Relaxed surfaces of Sc3MgC4 (Immm)

Miller indices refer to the conventional cell with roughly a = 3.4 Å, b = 4.6 Å, c = 12.4 Å. A slab's termination, or an adsorbate's site, needn't be the most stable one. Unless it was free, the lattice is the bulk crystal's, which may come from another functional.

A (112) slab (20 C, 5 Mg and 15 Sc atoms), relaxed in r2SCAN:
40
Lattice="5.7214 0 0 -0.8473 6.7754 0 0 0 26.8519" pbc="T T F"
C 4.067 1.086 7.796
C 5.312 0.786 8.136
Sc 1.892 1.587 8.166
Mg 0.008 5.635 8.266
Sc 2.807 5.735 8.494
Sc 4.765 2.973 8.834
C 1.216 3.685 8.792
C 2.503 3.5 9.293
C 2.109 0.015 9.898
Sc 5.585 0.476 10.634
C 2.419 6.43 10.72
Mg 3.703 4.583 10.93
Sc 0.844 4.635 10.956
C 5.03 2.684 11.119
Sc 2.71 1.835 11.227
C 0.413 2.35 11.929
C 4.987 5.693 12.437
Sc 2.697 6.182 13.115
C 0.391 5.336 13.243
Mg 1.695 3.47 13.426
Sc 4.555 3.47 13.426
C 2.998 1.603 13.609
Sc 0.692 0.758 13.737
C 4.124 1.247 14.415
C 2.976 4.589 14.923
Sc 0.679 5.105 15.625
C 4.081 4.255 15.733
Sc 2.545 2.305 15.896
Mg 5.407 2.356 15.922
C 0.97 0.509 16.132
Sc 3.525 6.463 16.218
C 2.127 0.149 16.954
C 0.886 3.44 17.559
Sc 4.346 3.967 18.018
C 2.173 3.254 18.06
Sc 0.582 1.205 18.357
Mg 3.381 1.305 18.586
Sc 1.497 5.352 18.686
C 3.798 6.154 18.716
C -0.678 5.854 19.056

A (100) slab (28 C, 7 Mg and 21 Sc atoms), relaxed in r2SCAN:
56
Lattice="4.606 0 0 0 12.4001 0 0 0 25.0822" pbc="T T F"
Mg 0 6.2 7.338
Sc 0 0 7.527
Sc 2.303 2.339 7.57
C 1.643 4.525 7.649
C 2.963 4.525 7.649
C 1.643 7.875 7.649
C 2.963 7.875 7.649
Sc 2.303 10.061 7.57
C 0.732 1.615 9.06
C 3.873 1.615 9.06
Sc 0 3.84 9.112
Sc 0 8.56 9.112
C 0.732 10.785 9.06
C 3.873 10.785 9.06
Mg 2.303 0 9.175
Sc 2.303 6.2 9.179
Sc 0 0 10.817
Mg 0 6.2 10.848
Sc 2.303 2.346 10.86
C 1.595 4.559 10.854
C 3.011 4.559 10.854
C 1.595 7.841 10.854
C 3.011 7.841 10.854
Sc 2.303 10.054 10.86
Mg 2.303 0 12.541
C 0.709 1.627 12.541
C 3.897 1.627 12.541
Sc 0 3.842 12.541
Sc 2.303 6.2 12.541
Sc 0 8.559 12.541
C 0.709 10.773 12.541
C 3.897 10.773 12.541
Sc 2.303 2.346 14.222
C 1.595 4.559 14.228
C 3.011 4.559 14.228
Mg 0 6.2 14.234
C 1.595 7.841 14.228
C 3.011 7.841 14.228
Sc 2.303 10.054 14.222
Sc 0 0 14.265
Mg 2.303 0 15.908
Sc 2.303 6.2 15.903
C 0.732 1.615 16.022
C 3.873 1.615 16.022
Sc 0 3.84 15.971
Sc 0 8.56 15.971
C 0.732 10.785 16.022
C 3.873 10.785 16.022
C 1.643 4.525 17.434
C 2.963 4.525 17.434
C 1.643 7.875 17.434
C 2.963 7.875 17.434
Sc 2.303 2.339 17.512
Sc 2.303 10.061 17.512
Sc 0 0 17.555
Mg 0 6.2 17.744

A (110) slab (32 C, 8 Mg and 24 Sc atoms), relaxed in r2SCAN:
64
Lattice="5.7214 0 0 0 12.4001 0 0 0 25.8294" pbc="T T F"
Mg 4.887 0 7.308
Sc 1.876 0 7.596
C 0.391 1.583 8.507
C 0.391 10.817 8.507
C 3.238 4.377 8.708
C 3.238 8.023 8.708
Sc 3.932 2.245 8.918
Sc 1.062 3.767 8.859
Sc 1.062 8.633 8.859
Sc 3.932 10.155 8.918
C 1.667 1.609 9.17
C 4.451 4.515 9.195
C 4.451 7.885 9.195
C 1.667 10.791 9.17
Sc 2.855 6.2 10.138
Mg 5.707 6.2 10.056
Sc 0.022 0 10.253
Mg 2.876 0 10.252
C 1.292 4.554 11.05
C 1.292 7.846 11.05
C 4.175 1.63 11.134
C 4.175 10.77 11.134
Sc 1.87 2.352 11.585
Sc 4.73 3.839 11.564
Sc 4.73 8.561 11.564
Sc 1.87 10.048 11.585
C 5.287 1.628 12.036
C 2.397 4.566 11.953
C 2.397 7.834 11.953
C 5.287 10.772 12.036
Sc 0.831 6.2 12.856
Mg 3.689 6.2 12.867
Mg 0.866 0 12.962
Sc 3.724 0 12.973
C 4.99 4.572 13.794
C 4.99 7.829 13.794
C 2.159 1.634 13.876
C 2.159 10.767 13.876
Sc 2.686 3.848 14.245
Sc 2.686 8.552 14.245
Sc 5.546 2.361 14.265
Sc 5.546 10.04 14.265
C 0.38 4.57 14.695
C 0.38 7.83 14.695
C 3.263 1.646 14.78
C 3.263 10.754 14.78
Mg 1.679 6.2 15.577
Sc 4.533 6.2 15.577
Sc 1.701 0 15.692
Mg 4.57 0 15.773
C 0.104 1.685 16.634
C 0.104 10.715 16.634
C 2.889 4.591 16.66
C 2.889 7.809 16.66
Sc 0.623 3.955 16.911
Sc 0.623 8.445 16.911
Sc 3.493 2.433 16.97
Sc 3.493 9.967 16.97
C 1.318 1.823 17.122
C 1.318 10.577 17.122
C 4.164 4.617 17.322
C 4.164 7.783 17.322
Sc 2.68 6.2 18.233
Mg 5.389 6.2 18.522

A (101) slab (32 C, 8 Mg and 24 Sc atoms), relaxed in r2SCAN:
64
Lattice="6.8282 0 0 3.1069 8.6722 0 0 0 27.9946" pbc="T T F"
Sc 6.774 0.025 7.638
Sc 4.381 5.738 8.219
Sc 2.975 1.393 8.252
C 4.684 0.035 8.73
C 5.174 1.353 8.744
Mg 8.529 6.556 8.746
Mg 7.144 2.507 8.779
C 6.083 4.452 8.907
C 6.521 5.688 8.889
C 1.334 0.313 9.459
C 2.4 3.295 9.507
C 2.854 4.606 9.475
C 3.945 7.603 9.457
Sc 4.653 3.205 10.125
Sc 6.176 7.588 10.088
Sc 6.08 0.268 10.685
Sc 7.578 4.627 10.734
Sc 2.031 1.708 11.321
Sc 3.602 6.065 11.323
C 3.839 0.327 11.93
C 4.31 1.642 11.931
C 5.382 4.665 11.952
C 5.862 5.99 11.951
Mg 6.339 2.622 12.377
Mg 7.886 6.96 12.36
C 0.46 0.593 12.772
C 1.531 3.592 12.778
C 2.007 4.928 12.78
C 3.085 7.92 12.77
Sc 3.781 3.544 13.376
Sc 5.332 7.871 13.375
Sc 5.155 0.595 13.987
Sc 6.68 4.95 14.008
Sc 1.227 2.001 14.619
Sc 2.783 6.346 14.62
C 3 0.616 15.215
C 3.477 1.953 15.217
C 4.547 4.952 15.223
C 5.03 6.297 15.224
Mg 5.497 2.923 15.617
Mg 7.056 7.257 15.634
C 6.454 0.88 16.043
C 9.081 8.227 16.044
C 7.526 3.903 16.064
C 7.996 5.218 16.064
Sc 2.976 3.837 16.673
Sc 4.512 8.152 16.672
Sc 4.257 0.918 17.261
Sc 5.756 5.277 17.31
Sc 7.183 2.339 17.87
Sc 8.767 6.629 17.907
C 2.153 0.939 18.519
C 2.607 2.25 18.488
C 3.673 5.232 18.535
C 4.169 6.614 18.538
C 5.753 1.093 19.087
C 8.422 8.529 19.105
Mg 4.691 3.038 19.216
Mg 6.414 7.661 19.248
C 6.662 4.192 19.251
C 7.151 5.51 19.264
Sc 2.032 4.152 19.743
Sc 3.733 8.479 19.776
Sc 5.061 5.52 20.357
